Relaxed structures from a DFT study of S at the Σ13 (510)[001] symmetric tilt grain boundary in fcc Cu

They can include metastable forms and reference structures, such as a clean host or a free molecule. Learned potentials proposed many of the starting structures, and made any amorphous part.

A periodic cell (203 Cu and 1 S atoms), relaxed in r2SCAN with the first 36 atoms held:
204
Lattice="10.727 0 0 0 9.1162 0 0 0 24.288" pbc="T T T"
Cu 2.682 0.606 0
Cu 6.257 0.606 0
Cu 9.833 0.606 0
Cu 0.894 4.289 0
Cu 4.47 4.289 0
Cu 8.045 4.289 0
Cu 2.682 6.128 0
Cu 6.257 6.128 0
Cu 9.833 6.128 0
Cu 0.894 7.963 0
Cu 4.47 7.963 0
Cu 8.045 7.963 0
Cu 2.682 2.718 1.156
Cu 6.257 2.718 1.156
Cu 9.833 2.718 1.156
Cu 0.894 0.916 1.518
Cu 4.47 0.916 1.518
Cu 8.045 0.916 1.518
Cu 2.682 8.123 1.769
Cu 6.257 8.123 1.769
Cu 9.833 8.123 1.769
Cu 0.894 6.397 1.901
Cu 4.47 6.397 1.901
Cu 8.045 6.397 1.901
Cu 0.894 6.397 22.387
Cu 4.47 6.397 22.387
Cu 8.045 6.397 22.387
Cu 2.682 8.123 22.519
Cu 6.257 8.123 22.519
Cu 9.833 8.123 22.519
Cu 0.894 0.916 22.77
Cu 4.47 0.916 22.77
Cu 8.045 0.916 22.77
Cu 2.682 2.718 23.132
Cu 6.257 2.718 23.132
Cu 9.833 2.718 23.132
Cu 2.682 4.812 2.243
Cu 6.259 4.813 2.244
Cu 9.832 4.812 2.243
Cu 0.895 3.082 2.745
Cu 4.47 3.084 2.744
Cu 8.047 3.084 2.743
Cu 2.683 1.218 3.153
Cu 6.259 1.217 3.153
Cu 9.834 1.219 3.152
Cu 0.894 8.52 3.484
Cu 4.471 8.517 3.487
Cu 8.047 8.517 3.486
Cu 2.683 6.79 3.808
Cu 6.259 6.791 3.811
Cu 9.834 6.79 3.808
Cu 0.896 5.122 4.109
Cu 4.475 5.122 4.112
Cu 8.044 5.121 4.112
Cu 2.684 3.388 4.445
Cu 6.261 3.387 4.445
Cu 9.837 3.389 4.444
Cu 0.897 1.591 4.827
Cu 4.473 1.593 4.823
Cu 8.049 1.595 4.824
Cu 2.685 8.922 5.21
Cu 6.262 8.922 5.21
Cu 9.836 8.924 5.21
Cu 0.898 7.172 5.584
Cu 4.471 7.165 5.592
Cu 8.053 7.164 5.593
Cu 2.689 5.426 5.918
Cu 6.261 5.427 5.933
Cu 9.837 5.425 5.917
Cu 0.9 3.698 6.217
Cu 4.474 3.699 6.217
Cu 8.052 3.699 6.218
Cu 2.687 1.969 6.549
Cu 6.262 1.965 6.547
Cu 9.839 1.97 6.551
Cu 0.9 0.22 6.933
Cu 4.473 0.209 6.925
Cu 8.052 0.209 6.925
Cu 2.682 7.535 7.318
Cu 6.263 7.535 7.304
Cu 9.844 7.536 7.318
Cu 0.901 5.743 7.66
Cu 4.458 5.734 7.702
Cu 8.071 5.735 7.703
Cu 2.689 4.012 8.043
Cu 6.265 4 8.026
Cu 9.841 4.013 8.045
Cu 4.476 2.337 8.335
Cu 8.053 2.335 8.334
Cu 0.901 2.361 8.35
Cu 2.691 0.624 8.649
Cu 6.264 0.604 8.642
Cu 9.839 0.623 8.65
Cu 4.482 7.899 8.979
Cu 8.048 7.899 8.979
Cu 0.901 7.959 8.983
Cu 6.265 6.047 9.362
Cu 2.699 6.055 9.423
Cu 9.834 6.056 9.426
Cu 0.902 4.314 9.928
Cu 4.494 4.308 9.91
Cu 8.037 4.309 9.908
Cu 6.266 2.699 10.233
Cu 2.703 2.74 10.271
Cu 9.828 2.737 10.269
Cu 0.902 1.037 10.387
Cu 4.481 0.989 10.373
Cu 8.05 0.987 10.371
Cu 6.265 8.214 10.607
Cu 2.733 8.254 10.614
Cu 9.799 8.253 10.613
S 0.912 6.42 10.918
Cu 4.542 6.391 11.006
Cu 7.99 6.392 11.006
Cu 0.902 8.515 12.127
Cu 2.704 1.144 12.158
Cu 6.268 1.13 12.157
Cu 9.827 1.143 12.158
Cu 4.526 2.93 12.152
Cu 8.009 2.93 12.151
Cu 0.9 2.95 12.184
Cu 6.268 4.799 12.207
Cu 4.498 8.503 12.157
Cu 8.034 8.502 12.157
Cu 2.822 4.691 12.368
Cu 9.711 4.693 12.386
Cu 0.903 6.342 13.18
Cu 4.498 6.399 13.322
Cu 8.036 6.399 13.322
Cu 2.699 8.192 13.662
Cu 6.266 8.189 13.698
Cu 9.834 8.188 13.661
Cu 0.902 0.95 13.924
Cu 4.484 0.969 13.94
Cu 8.048 0.966 13.942
Cu 2.695 2.685 14.079
Cu 6.267 2.689 14.075
Cu 9.837 2.683 14.081
Cu 0.903 4.288 14.393
Cu 4.488 4.292 14.405
Cu 8.044 4.292 14.407
Cu 2.668 6.013 14.861
Cu 6.267 6.026 14.923
Cu 9.864 6.011 14.861
Cu 0.902 7.852 15.263
Cu 4.469 7.885 15.318
Cu 8.062 7.885 15.319
Cu 2.686 0.578 15.643
Cu 9.844 0.577 15.643
Cu 6.264 0.582 15.66
Cu 0.901 2.308 15.96
Cu 4.474 2.314 15.972
Cu 8.054 2.314 15.972
Cu 2.686 3.986 16.271
Cu 6.264 3.984 16.272
Cu 9.844 3.986 16.271
Cu 0.901 5.715 16.603
Cu 4.462 5.721 16.599
Cu 8.068 5.72 16.599
Cu 2.677 7.505 16.968
Cu 6.264 7.514 16.981
Cu 9.852 7.505 16.968
Cu 0.9 0.174 17.351
Cu 4.469 0.186 17.37
Cu 8.056 0.186 17.37
Cu 2.683 1.94 17.746
Cu 9.841 1.94 17.746
Cu 6.262 1.944 17.751
Cu 0.898 3.678 18.074
Cu 4.472 3.684 18.08
Cu 8.051 3.683 18.081
Cu 2.683 5.412 18.373
Cu 6.262 5.414 18.366
Cu 9.841 5.412 18.374
Cu 0.899 7.149 18.705
Cu 4.469 7.15 18.699
Cu 8.053 7.15 18.698
Cu 2.681 8.901 19.079
Cu 6.26 8.904 19.08
Cu 9.841 8.9 19.078
Cu 0.896 1.573 19.463
Cu 4.47 1.579 19.469
Cu 8.05 1.578 19.469
Cu 2.683 3.374 19.845
Cu 6.259 3.376 19.847
Cu 9.836 3.373 19.846
Cu 0.897 5.11 20.182
Cu 4.471 5.112 20.18
Cu 8.047 5.113 20.18
Cu 2.684 6.781 20.485
Cu 6.259 6.781 20.48
Cu 9.835 6.781 20.485
Cu 0.896 8.509 20.806
Cu 4.471 8.509 20.803
Cu 8.047 8.51 20.803
Cu 2.682 1.207 21.137
Cu 6.258 1.208 21.136
Cu 9.835 1.206 21.137
Cu 0.895 3.074 21.543
Cu 4.469 3.076 21.544
Cu 8.046 3.076 21.544
Cu 2.681 4.809 22.049
Cu 6.256 4.809 22.046
Cu 9.832 4.809 22.049

A periodic cell (204 Cu and 1 S atoms), relaxed in r2SCAN with the first 36 atoms held:
205
Lattice="10.727 0 0 0 9.1162 0 0 0 24.288" pbc="T T T"
Cu 2.682 0.606 0
Cu 6.257 0.606 0
Cu 9.833 0.606 0
Cu 0.894 4.289 0
Cu 4.47 4.289 0
Cu 8.045 4.289 0
Cu 2.682 6.128 0
Cu 6.257 6.128 0
Cu 9.833 6.128 0
Cu 0.894 7.963 0
Cu 4.47 7.963 0
Cu 8.045 7.963 0
Cu 2.682 2.718 1.156
Cu 6.257 2.718 1.156
Cu 9.833 2.718 1.156
Cu 0.894 0.916 1.518
Cu 4.47 0.916 1.518
Cu 8.045 0.916 1.518
Cu 2.682 8.123 1.769
Cu 6.257 8.123 1.769
Cu 9.833 8.123 1.769
Cu 0.894 6.397 1.901
Cu 4.47 6.397 1.901
Cu 8.045 6.397 1.901
Cu 0.894 6.397 22.387
Cu 4.47 6.397 22.387
Cu 8.045 6.397 22.387
Cu 2.682 8.123 22.519
Cu 6.257 8.123 22.519
Cu 9.833 8.123 22.519
Cu 0.894 0.916 22.77
Cu 4.47 0.916 22.77
Cu 8.045 0.916 22.77
Cu 2.682 2.718 23.132
Cu 6.257 2.718 23.132
Cu 9.833 2.718 23.132
Cu 2.687 4.817 2.235
Cu 6.26 4.816 2.233
Cu 9.836 4.818 2.231
Cu 0.897 3.094 2.73
Cu 4.476 3.094 2.732
Cu 8.047 3.096 2.729
Cu 2.687 1.226 3.14
Cu 6.263 1.227 3.141
Cu 9.837 1.227 3.144
Cu 0.897 8.527 3.476
Cu 4.478 8.524 3.472
Cu 8.053 8.528 3.475
Cu 2.689 6.797 3.8
Cu 6.269 6.797 3.799
Cu 9.84 6.798 3.801
Cu 0.903 5.13 4.1
Cu 4.482 5.128 4.101
Cu 8.057 5.132 4.099
Cu 2.692 3.397 4.426
Cu 6.27 3.398 4.433
Cu 9.838 3.406 4.422
Cu 0.904 1.611 4.802
Cu 4.485 1.607 4.803
Cu 8.052 1.614 4.803
Cu 2.696 8.941 5.181
Cu 6.272 8.939 5.188
Cu 9.841 8.942 5.197
Cu 0.899 7.183 5.568
Cu 4.491 7.182 5.561
Cu 8.065 7.187 5.574
Cu 2.699 5.434 5.899
Cu 6.289 5.438 5.899
Cu 9.847 5.439 5.909
Cu 0.905 3.71 6.197
Cu 4.49 3.7 6.195
Cu 8.06 3.722 6.21
Cu 2.701 1.976 6.522
Cu 6.279 1.984 6.54
Cu 9.84 2.01 6.51
Cu 0.911 0.235 6.893
Cu 4.492 0.231 6.9
Cu 8.055 0.253 6.901
Cu 2.703 7.571 7.248
Cu 6.281 7.564 7.28
Cu 9.853 7.568 7.298
Cu 4.507 5.745 7.62
Cu 0.918 5.752 7.644
Cu 8.081 5.773 7.675
Cu 2.704 3.995 7.997
Cu 6.277 4.028 8.027
Cu 9.857 4.04 8.047
Cu 4.501 2.341 8.325
Cu 0.918 2.354 8.311
Cu 8.055 2.402 8.359
Cu 2.707 0.634 8.621
Cu 6.28 0.626 8.639
Cu 9.847 0.704 8.563
Cu 0.953 7.936 8.944
Cu 4.475 7.923 8.947
Cu 8.068 7.96 8.951
Cu 2.744 6.075 9.239
Cu 6.21 6.104 9.313
Cu 9.935 6.146 9.371
Cu 0.928 4.301 9.857
Cu 4.468 4.313 9.856
Cu 8.137 4.412 9.908
Cu 2.724 2.716 10.244
Cu 9.847 2.739 10.288
Cu 6.283 2.755 10.263
Cu 0.943 1.038 10.365
Cu 4.5 0.988 10.368
Cu 8.04 1.024 10.376
Cu 9.886 8.457 10.452
Cu 6.236 8.22 10.59
Cu 2.71 8.258 10.587
Cu 1.193 6.349 10.966
Cu 4.318 6.371 11.005
S 7.393 6.091 11.27
Cu 9.687 6.54 11.787
Cu 0.847 8.441 12.111
Cu 8.082 8.448 12.091
Cu 2.684 1.085 12.159
Cu 6.258 1.093 12.154
Cu 9.848 1.155 12.183
Cu 1.004 2.894 12.159
Cu 4.452 2.879 12.161
Cu 8.001 2.868 12.212
Cu 4.468 8.48 12.154
Cu 2.757 4.738 12.336
Cu 6.116 4.65 12.547
Cu 9.911 4.382 12.643
Cu 0.898 6.307 13.304
Cu 4.438 6.389 13.348
Cu 7.961 6.356 13.443
Cu 2.656 8.138 13.659
Cu 6.247 8.192 13.707
Cu 9.82 8.172 13.724
Cu 0.909 0.892 13.946
Cu 8.028 0.882 13.948
Cu 4.456 0.911 13.956
Cu 2.688 2.622 14.1
Cu 6.234 2.616 14.116
Cu 9.835 2.548 14.21
Cu 4.441 4.254 14.44
Cu 0.922 4.219 14.469
Cu 8.034 4.205 14.483
Cu 2.661 5.99 14.935
Cu 9.836 5.968 14.908
Cu 6.195 5.995 14.979
Cu 0.899 7.831 15.331
Cu 4.447 7.854 15.341
Cu 8.026 7.854 15.365
Cu 2.678 0.527 15.67
Cu 6.24 0.545 15.69
Cu 9.836 0.516 15.697
Cu 0.903 2.249 16.008
Cu 8.032 2.241 16.013
Cu 4.455 2.267 15.996
Cu 2.678 3.942 16.302
Cu 6.242 3.939 16.304
Cu 9.834 3.942 16.313
Cu 0.886 5.682 16.636
Cu 8.037 5.684 16.62
Cu 4.439 5.685 16.652
Cu 2.673 7.478 17.014
Cu 6.238 7.486 17.02
Cu 9.835 7.467 17
Cu 0.895 0.143 17.399
Cu 8.037 0.147 17.408
Cu 4.457 0.155 17.401
Cu 2.678 1.906 17.775
Cu 6.246 1.912 17.78
Cu 9.831 1.908 17.775
Cu 0.892 3.65 18.105
Cu 4.46 3.65 18.107
Cu 8.039 3.652 18.094
Cu 2.668 5.382 18.403
Cu 6.251 5.386 18.388
Cu 9.825 5.383 18.393
Cu 0.886 7.121 18.728
Cu 4.459 7.126 18.732
Cu 8.042 7.12 18.719
Cu 2.676 8.88 19.108
Cu 6.251 8.882 19.107
Cu 9.829 8.878 19.099
Cu 0.89 1.557 19.489
Cu 4.464 1.559 19.493
Cu 8.041 1.561 19.487
Cu 2.677 3.355 19.868
Cu 6.254 3.36 19.864
Cu 9.829 3.357 19.861
Cu 0.885 5.093 20.199
Cu 4.466 5.096 20.195
Cu 8.04 5.094 20.193
Cu 2.675 6.764 20.499
Cu 6.256 6.766 20.494
Cu 9.827 6.766 20.495
Cu 0.889 8.496 20.817
Cu 4.467 8.497 20.819
Cu 8.043 8.497 20.813
Cu 2.678 1.197 21.15
Cu 6.256 1.199 21.148
Cu 9.831 1.197 21.146
Cu 0.89 3.069 21.555
Cu 4.469 3.071 21.556
Cu 8.045 3.07 21.554
Cu 2.678 4.805 22.059
Cu 6.255 4.807 22.06
Cu 9.829 4.807 22.06

A periodic cell (204 Cu atoms), relaxed in r2SCAN with the first 36 atoms held:
204
Lattice="10.727 0 0 0 9.1162 0 0 0 24.288" pbc="T T T"
Cu 2.682 0.606 0
Cu 6.257 0.606 0
Cu 9.833 0.606 0
Cu 0.894 4.289 0
Cu 4.47 4.289 0
Cu 8.045 4.289 0
Cu 2.682 6.128 0
Cu 6.257 6.128 0
Cu 9.833 6.128 0
Cu 0.894 7.963 0
Cu 4.47 7.963 0
Cu 8.045 7.963 0
Cu 2.682 2.718 1.156
Cu 6.257 2.718 1.156
Cu 9.833 2.718 1.156
Cu 0.894 0.916 1.518
Cu 4.47 0.916 1.518
Cu 8.045 0.916 1.518
Cu 2.682 8.123 1.769
Cu 6.257 8.123 1.769
Cu 9.833 8.123 1.769
Cu 0.894 6.397 1.901
Cu 4.47 6.397 1.901
Cu 8.045 6.397 1.901
Cu 0.894 6.397 22.387
Cu 4.47 6.397 22.387
Cu 8.045 6.397 22.387
Cu 2.682 8.123 22.519
Cu 6.257 8.123 22.519
Cu 9.833 8.123 22.519
Cu 0.894 0.916 22.77
Cu 4.47 0.916 22.77
Cu 8.045 0.916 22.77
Cu 2.682 2.718 23.132
Cu 6.257 2.718 23.132
Cu 9.833 2.718 23.132
Cu 2.685 4.817 2.249
Cu 6.26 4.816 2.245
Cu 9.836 4.818 2.241
Cu 0.898 3.095 2.744
Cu 4.475 3.092 2.745
Cu 8.048 3.092 2.739
Cu 2.688 1.231 3.154
Cu 6.264 1.224 3.154
Cu 9.835 1.229 3.154
Cu 0.897 8.532 3.492
Cu 4.482 8.529 3.49
Cu 8.052 8.528 3.488
Cu 2.692 6.805 3.818
Cu 6.271 6.803 3.811
Cu 9.838 6.804 3.816
Cu 0.901 5.139 4.118
Cu 4.485 5.136 4.116
Cu 8.056 5.135 4.109
Cu 6.273 3.402 4.449
Cu 9.836 3.414 4.441
Cu 2.695 3.409 4.45
Cu 0.898 1.621 4.821
Cu 4.493 1.615 4.828
Cu 8.052 1.617 4.827
Cu 2.7 8.948 5.204
Cu 6.282 8.94 5.224
Cu 9.832 8.949 5.221
Cu 0.895 7.191 5.597
Cu 4.507 7.186 5.595
Cu 8.06 7.184 5.604
Cu 6.296 5.447 5.926
Cu 2.706 5.451 5.932
Cu 9.832 5.451 5.942
Cu 0.903 3.731 6.22
Cu 4.502 3.723 6.224
Cu 8.059 3.738 6.242
Cu 2.704 1.991 6.538
Cu 9.83 2.028 6.538
Cu 6.291 2.001 6.572
Cu 4.508 0.24 6.927
Cu 8.053 0.242 6.949
Cu 0.903 0.251 6.911
Cu 6.301 7.546 7.349
Cu 2.715 7.582 7.274
Cu 9.83 7.58 7.337
Cu 0.902 5.766 7.678
Cu 4.542 5.76 7.683
Cu 8.067 5.766 7.768
Cu 2.715 4.013 8.022
Cu 6.296 4.061 8.072
Cu 9.834 4.063 8.094
Cu 0.907 2.38 8.321
Cu 4.518 2.365 8.339
Cu 8.055 2.429 8.392
Cu 2.709 0.662 8.63
Cu 9.835 0.722 8.595
Cu 6.293 0.637 8.673
Cu 0.947 7.959 8.945
Cu 4.496 7.934 8.967
Cu 8.044 7.898 9.063
Cu 2.741 6.086 9.258
Cu 9.903 6.153 9.418
Cu 6.301 6.053 9.516
Cu 0.92 4.312 9.886
Cu 4.481 4.322 9.901
Cu 2.714 2.731 10.245
Cu 6.337 2.809 10.263
Cu 9.789 2.795 10.3
Cu 4.505 1.022 10.37
Cu 8.04 1.017 10.389
Cu 0.912 1.068 10.37
Cu 8.152 4.658 10.356
Cu 9.889 8.445 10.474
Cu 6.228 8.209 10.63
Cu 2.704 8.278 10.575
Cu 1.173 6.383 10.954
Cu 4.37 6.416 10.974
Cu 9.657 6.55 11.796
Cu 6.046 4.724 12.002
Cu 6.261 1.1 12.142
Cu 8.077 8.398 12.053
Cu 0.865 8.469 12.112
Cu 4.457 8.494 12.143
Cu 2.681 1.101 12.153
Cu 9.828 1.182 12.17
Cu 0.993 2.918 12.16
Cu 4.448 2.872 12.166
Cu 7.94 2.921 12.223
Cu 2.763 4.763 12.294
Cu 9.837 4.386 12.535
Cu 7.721 6.19 13.043
Cu 0.905 6.32 13.286
Cu 4.535 6.369 13.292
Cu 2.669 8.135 13.648
Cu 6.271 8.159 13.626
Cu 9.812 8.189 13.673
Cu 0.903 0.925 13.928
Cu 4.462 0.923 13.937
Cu 8.024 0.887 13.908
Cu 6.234 2.627 14.092
Cu 2.696 2.657 14.085
Cu 9.811 2.578 14.178
Cu 0.889 4.233 14.42
Cu 8 4.244 14.433
Cu 4.485 4.265 14.395
Cu 9.731 5.974 14.759
Cu 2.698 5.98 14.869
Cu 6.252 6.005 14.941
Cu 0.882 7.837 15.284
Cu 8.021 7.807 15.26
Cu 4.472 7.851 15.295
Cu 2.678 0.537 15.64
Cu 6.248 0.529 15.642
Cu 9.819 0.52 15.654
Cu 0.893 2.269 15.98
Cu 4.463 2.28 15.971
Cu 8.024 2.259 15.972
Cu 2.676 3.961 16.269
Cu 6.247 3.953 16.28
Cu 9.815 3.971 16.266
Cu 0.863 5.695 16.554
Cu 4.457 5.694 16.613
Cu 8.044 5.69 16.614
Cu 9.815 7.46 16.942
Cu 2.671 7.476 16.96
Cu 6.253 7.485 16.988
Cu 0.886 0.145 17.356
Cu 8.036 0.14 17.354
Cu 4.461 0.154 17.364
Cu 2.675 1.914 17.742
Cu 6.249 1.909 17.747
Cu 9.825 1.916 17.735
Cu 0.884 3.667 18.067
Cu 4.461 3.66 18.081
Cu 8.038 3.655 18.078
Cu 2.662 5.393 18.364
Cu 6.251 5.39 18.378
Cu 9.83 5.389 18.374
Cu 0.882 7.124 18.688
Cu 4.457 7.13 18.703
Cu 8.044 7.128 18.707
Cu 2.672 8.881 19.074
Cu 6.252 8.882 19.083
Cu 9.828 8.879 19.066
Cu 0.887 1.56 19.457
Cu 4.462 1.558 19.466
Cu 8.042 1.553 19.459
Cu 2.673 3.359 19.838
Cu 6.252 3.357 19.843
Cu 9.83 3.356 19.84
Cu 0.887 5.098 20.182
Cu 4.459 5.1 20.18
Cu 8.042 5.097 20.181
Cu 2.673 6.77 20.482
Cu 6.252 6.769 20.485
Cu 9.831 6.771 20.484
Cu 0.889 8.499 20.8
Cu 4.464 8.499 20.804
Cu 8.044 8.5 20.804
Cu 2.676 1.198 21.133
Cu 6.255 1.199 21.135
Cu 9.832 1.196 21.132
Cu 0.891 3.065 21.539
Cu 4.465 3.067 21.539
Cu 8.044 3.063 21.537
Cu 2.678 4.804 22.047
Cu 6.254 4.804 22.045
Cu 9.829 4.804 22.047

A periodic cell (204 Cu and 1 S atoms), relaxed in r2SCAN with the first 36 atoms held:
205
Lattice="10.727 0 0 0 9.1162 0 0 0 24.288" pbc="T T T"
Cu 2.682 0.606 0
Cu 6.257 0.606 0
Cu 9.833 0.606 0
Cu 0.894 4.289 0
Cu 4.47 4.289 0
Cu 8.045 4.289 0
Cu 2.682 6.128 0
Cu 6.257 6.128 0
Cu 9.833 6.128 0
Cu 0.894 7.963 0
Cu 4.47 7.963 0
Cu 8.045 7.963 0
Cu 2.682 2.718 1.156
Cu 6.257 2.718 1.156
Cu 9.833 2.718 1.156
Cu 0.894 0.916 1.518
Cu 4.47 0.916 1.518
Cu 8.045 0.916 1.518
Cu 2.682 8.123 1.769
Cu 6.257 8.123 1.769
Cu 9.833 8.123 1.769
Cu 0.894 6.397 1.901
Cu 4.47 6.397 1.901
Cu 8.045 6.397 1.901
Cu 0.894 6.397 22.387
Cu 4.47 6.397 22.387
Cu 8.045 6.397 22.387
Cu 2.682 8.123 22.519
Cu 6.257 8.123 22.519
Cu 9.833 8.123 22.519
Cu 0.894 0.916 22.77
Cu 4.47 0.916 22.77
Cu 8.045 0.916 22.77
Cu 2.682 2.718 23.132
Cu 6.257 2.718 23.132
Cu 9.833 2.718 23.132
Cu 2.681 4.811 2.231
Cu 6.256 4.811 2.235
Cu 9.834 4.811 2.231
Cu 0.896 3.08 2.732
Cu 4.467 3.079 2.735
Cu 8.046 3.083 2.731
Cu 2.679 1.212 3.142
Cu 6.254 1.213 3.141
Cu 9.837 1.211 3.142
Cu 0.897 8.511 3.478
Cu 4.464 8.511 3.475
Cu 8.046 8.511 3.471
Cu 2.677 6.783 3.795
Cu 6.253 6.781 3.795
Cu 9.838 6.781 3.795
Cu 0.896 5.111 4.093
Cu 4.462 5.112 4.093
Cu 8.047 5.112 4.097
Cu 2.678 3.377 4.433
Cu 6.254 3.376 4.424
Cu 9.838 3.375 4.424
Cu 0.899 1.584 4.808
Cu 4.461 1.581 4.807
Cu 8.048 1.58 4.796
Cu 2.679 8.909 5.196
Cu 6.251 8.912 5.179
Cu 9.842 8.909 5.187
Cu 0.901 7.148 5.579
Cu 4.456 7.148 5.566
Cu 8.05 7.157 5.553
Cu 2.672 5.414 5.904
Cu 6.246 5.409 5.889
Cu 9.85 5.409 5.894
Cu 0.896 3.686 6.202
Cu 4.464 3.682 6.192
Cu 8.047 3.668 6.178
Cu 6.252 1.939 6.511
Cu 9.84 1.942 6.521
Cu 2.681 1.951 6.534
Cu 0.901 0.189 6.903
Cu 4.46 0.182 6.904
Cu 8.048 0.194 6.884
Cu 6.251 7.531 7.248
Cu 2.683 7.517 7.309
Cu 9.837 7.519 7.276
Cu 8.049 5.712 7.592
Cu 0.894 5.73 7.704
Cu 4.457 5.724 7.658
Cu 2.679 4.008 8.011
Cu 6.271 3.965 7.977
Cu 9.818 3.973 7.989
Cu 0.891 2.304 8.311
Cu 4.474 2.301 8.302
Cu 8.045 2.3 8.3
Cu 2.685 0.583 8.641
Cu 6.258 0.583 8.602
Cu 9.832 0.582 8.614
Cu 8.039 7.888 8.922
Cu 0.884 7.901 8.958
Cu 4.489 7.877 8.973
Cu 6.31 6.048 9.243
Cu 9.726 6.022 9.33
Cu 2.716 6.054 9.439
Cu 0.837 4.296 9.814
Cu 4.535 4.3 9.785
Cu 8.013 4.285 9.87
Cu 2.692 2.662 10.141
Cu 6.275 2.66 10.201
Cu 9.803 2.679 10.204
Cu 8.05 0.956 10.34
Cu 0.88 0.955 10.368
Cu 4.486 0.95 10.364
Cu 2.688 8.208 10.597
Cu 6.293 8.244 10.576
Cu 9.79 8.21 10.582
Cu 0.689 6.407 10.896
Cu 4.786 6.35 10.99
Cu 7.938 6.398 10.976
Cu 9.677 4.794 11.909
Cu 2.689 1.093 12.145
Cu 9.822 1.099 12.144
Cu 4.663 2.913 12.15
Cu 8.056 2.898 12.147
S 2.685 3.97 12.103
Cu 0.89 8.442 12.15
Cu 4.49 8.446 12.149
Cu 8.055 8.491 12.149
Cu 6.287 1.099 12.153
Cu 0.711 2.916 12.156
Cu 2.689 6.254 12.153
Cu 6.429 4.792 12.355
Cu 0.576 6.344 13.296
Cu 8.168 6.396 13.313
Cu 4.701 6.409 13.393
Cu 2.693 8.206 13.698
Cu 6.318 8.215 13.715
Cu 9.813 8.243 13.722
Cu 0.898 0.954 13.928
Cu 4.496 0.959 13.926
Cu 8.059 0.957 13.956
Cu 2.692 2.682 14.124
Cu 6.304 2.681 14.087
Cu 9.829 2.664 14.093
Cu 8.088 4.288 14.42
Cu 0.841 4.305 14.51
Cu 4.552 4.303 14.478
Cu 2.666 6.051 14.844
Cu 6.382 6.029 14.969
Cu 9.792 6.048 15.053
Cu 0.891 7.874 15.316
Cu 4.497 7.904 15.332
Cu 8.066 7.889 15.373
Cu 2.693 0.588 15.646
Cu 6.271 0.587 15.678
Cu 9.848 0.587 15.689
Cu 0.908 2.307 15.985
Cu 4.484 2.309 15.977
Cu 8.059 2.306 15.991
Cu 2.699 4.009 16.272
Cu 6.287 3.977 16.305
Cu 9.833 3.967 16.317
Cu 0.921 5.727 16.633
Cu 4.481 5.733 16.586
Cu 8.056 5.714 16.704
Cu 2.694 7.519 16.979
Cu 6.265 7.521 17.015
Cu 9.854 7.535 17.043
Cu 0.917 0.187 17.384
Cu 4.471 0.192 17.386
Cu 8.053 0.199 17.407
Cu 6.259 1.944 17.77
Cu 9.85 1.939 17.777
Cu 2.694 1.951 17.755
Cu 0.912 3.683 18.097
Cu 4.475 3.689 18.086
Cu 8.053 3.67 18.116
Cu 2.7 5.415 18.383
Cu 6.249 5.412 18.394
Cu 9.857 5.411 18.402
Cu 4.47 7.15 18.71
Cu 0.918 7.152 18.723
Cu 8.049 7.162 18.737
Cu 2.692 8.909 19.095
Cu 6.255 8.91 19.102
Cu 9.848 8.913 19.111
Cu 0.908 1.58 19.484
Cu 4.47 1.586 19.483
Cu 8.048 1.581 19.494
Cu 2.69 3.379 19.856
Cu 6.256 3.376 19.864
Cu 9.843 3.377 19.865
Cu 0.907 5.113 20.195
Cu 4.471 5.112 20.196
Cu 8.047 5.114 20.191
Cu 2.691 6.781 20.494
Cu 6.256 6.782 20.493
Cu 9.841 6.782 20.494
Cu 0.903 8.51 20.815
Cu 4.471 8.511 20.811
Cu 8.047 8.513 20.818
Cu 2.686 1.212 21.147
Cu 6.256 1.212 21.147
Cu 9.838 1.213 21.149
Cu 0.899 3.081 21.554
Cu 4.47 3.081 21.557
Cu 8.046 3.082 21.556
Cu 2.682 4.811 22.06
Cu 6.256 4.811 22.057
Cu 9.834 4.811 22.054
